Relaxed crystal structures

CaTi2SnO6 (Pmm2), relaxed in r2SCAN:
{"group": "Pmm2", "cell": {"a": 3.678, "b": 7.578, "c": 4.732}, "sites": [["Ca", "1a", 0, 0, 0], ["Sn", "1b", 0, 0.5, 0.9393], ["Ti", "2h", 0.5, 0.2372, 0.5449], ["O", "2h", 0.5, 0.2011, 0.1844], ["O", "1c", 0.5, 0, 0.6751], ["O", "1d", 0.5, 0.5, 0.6651], ["O", "2g", 0, 0.2534, 0.677]]}
